Relaxed surfaces of CdAgAlTe3 (I-42d)

Miller indices refer to the conventional cell with roughly a = 6.4 Å, c = 37.5 Å. A slab's termination, or an adsorbate's site, needn't be the most stable one. Unless it was free, the lattice is the bulk crystal's, which may come from another functional.

A (103) slab (8 Ag, 8 Al, 8 Cd and 24 Te atoms), relaxed in r2SCAN with the first 21 atoms held:
48
Lattice="6.4312 0 0 -3.2156 21.0185 0 0 0 27.2561" pbc="T T F"
Al 3.216 3.98 11.438
Al 0 11.135 11.514
Cd 3.216 18.067 11.476
Te -1.536 15.88 12.047
Te 4.823 1.98 12.101
Te 1.536 9.095 12.161
Cd 0 6.82 12.904
Ag 3.216 13.808 12.895
Ag 0 20.85 12.914
Te 1.705 4.621 13.498
Te -1.507 11.705 13.619
Te 1.705 18.789 13.739
Ag 0 2.561 14.324
Ag 3.216 9.603 14.342
Cd 0 16.591 14.333
Te 1.608 0.412 15.137
Te 1.536 14.315 15.076
Te 4.895 7.53 15.191
Al 0 12.276 15.723
Cd 3.216 5.344 15.761
Al 3.216 19.43 15.8
Te 5.357 0.466 7.865
Ag 3.356 2.067 8.42
Te 1.659 17.148 9.254
Cd 0.53 19.737 9.329
Te 1.472 3.573 9.451
Te -1.429 10.673 9.452
Al 0.026 1.447 10.052
Cd 3.769 8.538 10.567
Te 1.703 13.05 10.621
Te 4.804 5.944 10.68
Al 0.533 15.293 10.66
Te -1.724 20.361 10.822
Te 4.694 3.003 16.44
Te 1.531 10.222 16.473
Te -1.612 17.482 16.555
Cd 3.718 14.935 16.657
Al 3.249 0.9 17.187
Al -0.078 8.256 17.267
Te 1.387 6.056 17.819
Te 1.471 19.776 17.774
Te -1.281 12.969 17.875
Ag 3.772 10.553 18.028
Cd 0.457 3.398 18.078
Ag 0.172 0.192 18.849
Ag 3.366 7.392 18.926
Te 2.193 1.748 19.46
Te -1.054 8.913 19.556

A (110) slab (12 Ag, 12 Al, 12 Cd and 36 Te atoms), relaxed in r2SCAN:
72
Lattice="9.0951 0 0 -4.5476 18.674 0 0 0 26.0072" pbc="T T F"
Te -0.068 10.958 6.744
Te 4.737 4.598 6.761
Te -0.205 16.927 7.128
Te 4.636 17.078 7.087
Te -0.032 4.805 7.406
Te 4.507 11.056 7.415
Al 6.766 3.694 7.945
Cd 2.054 9.753 7.93
Ag 2.27 15.945 7.944
Ag 2.511 3.672 8.041
Cd -2.147 9.708 7.988
Al -2.385 15.876 7.973
Ag 4.612 5.735 9.273
Ag 0.021 12.07 9.268
Cd -0.027 18.572 9.39
Te 6.778 1.622 9.491
Cd 4.517 18.595 9.458
Al 0.081 6.148 9.649
Te 2.313 7.546 9.602
Al 4.503 12.459 9.609
Te -2.307 13.832 9.554
Te 6.899 7.506 9.719
Te 2.258 13.853 9.736
Te 2.272 1.584 9.817
Te 0.09 4.621 11.834
Te 4.572 10.951 11.78
Ag -2.241 15.482 11.829
Te 4.419 16.903 11.781
Te 0.13 16.971 11.761
Ag 6.814 3.11 11.878
Te 4.439 4.621 11.899
Cd 2.302 9.237 11.917
Te -0.022 10.913 11.873
Al 2.245 15.403 11.882
Al 2.267 3.097 11.97
Cd 6.803 9.224 11.971
Al -0.007 12.434 14.037
Cd 4.529 18.561 14.037
Te 2.251 1.576 14.134
Al 4.519 6.066 14.125
Ag 4.541 12.447 14.13
Te 2.166 13.958 14.109
Cd 0.028 18.574 14.09
Te 6.846 1.614 14.227
Ag 0.032 6.145 14.178
Te 2.404 7.634 14.246
Te 6.693 7.566 14.226
Te -2.184 13.958 14.173
Te -0.002 10.921 16.19
Te 4.532 4.516 16.271
Te 4.625 16.843 16.289
Al 6.777 3.122 16.398
Al -2.193 15.485 16.358
Te 0.039 16.883 16.405
Te -0.033 4.495 16.453
Cd 6.791 9.258 16.549
Te 4.504 10.959 16.516
Cd 2.247 9.235 16.617
Ag 2.294 2.733 16.739
Ag 2.338 15.072 16.734
Cd 0.127 0.371 18.019
Al -0.111 6.539 18.035
Ag 0.237 13.009 17.967
Cd 4.328 0.416 18.077
Ag 4.544 6.608 18.063
Al 4.492 13.031 18.062
Te 6.781 1.719 18.592
Te -2.306 14.142 18.602
Te 2.069 7.59 18.88
Te 6.91 7.741 18.92
Te 2.463 13.935 19.246
Te 2.206 1.621 19.264

A (103) slab (8 Ag, 8 Al, 8 Cd and 24 Te atoms), relaxed in r2SCAN with the first 18 atoms held:
48
Lattice="6.4312 0 0 -3.2156 21.0185 0 0 0 25.0937" pbc="T T F"
Cd 0 0.916 10.742
Ag 3.216 7.904 10.733
Ag 0 14.947 10.751
Te -1.511 19.736 11.336
Te 4.924 5.802 11.456
Te 1.705 12.886 11.577
Ag 3.216 3.699 12.18
Cd 0 10.688 12.171
Ag 3.216 17.676 12.161
Te 1.536 8.412 12.914
Te 4.895 1.627 13.028
Te -1.608 15.527 12.974
Al 0 6.372 13.561
Al 3.216 13.527 13.637
Cd 0 20.459 13.599
Te 1.507 4.326 14.313
Te -1.705 11.476 14.307
Te 1.511 18.195 14.319
Te 1.432 11.356 7.169
Te 4.929 4.793 7.267
Te -1.532 18.584 7.325
Cd 3.711 2.685 8.444
Te 4.876 0.153 8.501
Te 1.637 7.199 8.534
Te -1.546 14.437 8.465
Al 0.508 9.506 8.561
Al 3.773 16.711 8.621
Cd 3.16 12.329 9.085
Al 0.067 19.25 9.238
Al -0.027 5.277 9.266
Te 4.823 10.056 9.984
Te 1.58 17.128 9.973
Te 1.488 3.207 10.058
Al -0.009 16.126 15.006
Al -0.09 2.319 15.106
Cd 3.071 9.307 15.083
Te 4.734 6.959 15.551
Te 1.411 0.171 15.693
Te 1.527 14.041 15.656
Cd -2.764 18.55 15.992
Ag 3.563 4.332 16.076
Ag 0.341 11.466 16.104
Cd 0.16 8.472 16.704
Ag 3.391 1.447 16.86
Ag 3.434 15.367 16.866
Te -0.967 16.939 17.347
Te 5.437 2.959 17.462
Te 2.05 10.034 17.662

A (001) slab (4 Ag, 4 Al, 4 Cd and 12 Te atoms), relaxed in r2SCAN with the first 14 atoms held:
24
Lattice="6.4312 0 0 0 6.4312 0 0 0 33.074" pbc="T T F"
Te 1.507 1.608 11.868
Te 4.924 4.823 11.868
Al 0 0 13.341
Ag 3.216 3.216 13.404
Te 4.895 1.511 14.856
Te 1.536 4.921 14.856
Cd 3.216 0 16.537
Cd 0 3.216 16.537
Te 1.705 1.679 18.218
Te 4.726 4.752 18.218
Ag 0 0 19.67
Al 3.216 3.216 19.733
Te 4.823 1.709 21.205
Te 1.608 4.723 21.205
Te 4.706 2.013 8.794
Te 1.726 4.418 8.794
Cd 0 0 8.969
Ag 3.216 0 10.187
Al 0 3.216 10.385
Al 0 3.216 22.678
Ag 3.216 0 22.86
Te 1.704 1.982 24.293
Te 4.728 4.449 24.293
Cd 0 0 24.422

A (105) slab (12 Ag, 12 Al, 12 Cd and 36 Te atoms), relaxed in r2SCAN with the first 29 atoms held:
72
Lattice="6.4312 0 0 -3.2156 24.6419 0 0 0 28.6764" pbc="T T F"
Te -1.705 14.423 11.505
Te 4.895 9.794 11.729
Cd 3.216 12.053 11.681
Ag 3.216 7.581 12.074
Te 4.924 5.368 12.29
Ag 3.216 3.155 12.506
Te 4.895 0.943 12.851
Cd 0 23.325 12.899
Te 1.511 20.956 13.075
Al 0 18.805 13.251
Te 1.608 16.706 13.432
Ag 0 14.427 13.725
Te 1.705 12.231 14.05
Cd 0 9.955 14.118
Te 1.536 7.569 14.313
Al 0 5.435 14.469
Te 1.507 3.27 14.727
Al 0 1.105 14.984
Te -1.679 23.613 15.141
Cd 3.216 21.227 15.336
Te -1.511 18.951 15.404
Ag 3.216 16.755 15.729
Te -1.608 14.476 16.022
Al 3.216 12.377 16.203
Te 4.726 10.226 16.379
Te 4.895 5.598 16.603
Cd 3.216 7.857 16.555
Ag 3.216 3.385 16.947
Te 4.924 1.172 17.164
Te -1.048 9.465 7.148
Te 5.075 5.137 7.852
Te 4.823 0.483 8.126
Ag 3.343 10.751 8.122
Te 1.578 20.937 8.13
Ag 3.737 7.558 8.254
Cd 3.673 2.961 8.71
Te 2.085 16.518 8.958
Al 0.447 22.996 9.004
Al -0.083 9.605 9.529
Te 1.392 11.845 9.51
Ag 0.61 18.791 9.512
Cd 0.453 14.521 9.798
Te 1.516 7.498 9.87
Al -0.034 5.354 10.058
Te 1.473 3.174 10.334
Cd 0.025 0.762 10.455
Ag 2.831 20.817 10.593
Te -1.602 23.035 10.571
Te -1.617 18.755 11.159
Al 3.239 16.626 11.292
Ag -0.162 23.759 17.482
Te 1.585 21.471 17.643
Cd -0.035 19.148 17.83
Te 1.442 16.766 17.863
Al -0.012 14.552 18.176
Te 1.599 12.457 18.311
Te 1.607 8.144 18.88
Ag -0.358 10.381 18.852
Cd 0.04 5.756 19.007
Te 1.475 3.348 19.133
Al -2.812 21.597 19.195
Al -0.077 1.185 19.428
Cd 3.674 16.896 19.492
Te -1.622 23.753 19.847
Ag 3.83 12.448 19.971
Te -1.687 19.471 20.131
Al 3.662 8.189 20.44
Te -1.238 14.812 20.446
Cd 3.706 3.532 20.771
Te 4.813 6.052 21.314
Te 4.789 10.266 21.297
Te 4.912 1.224 21.513
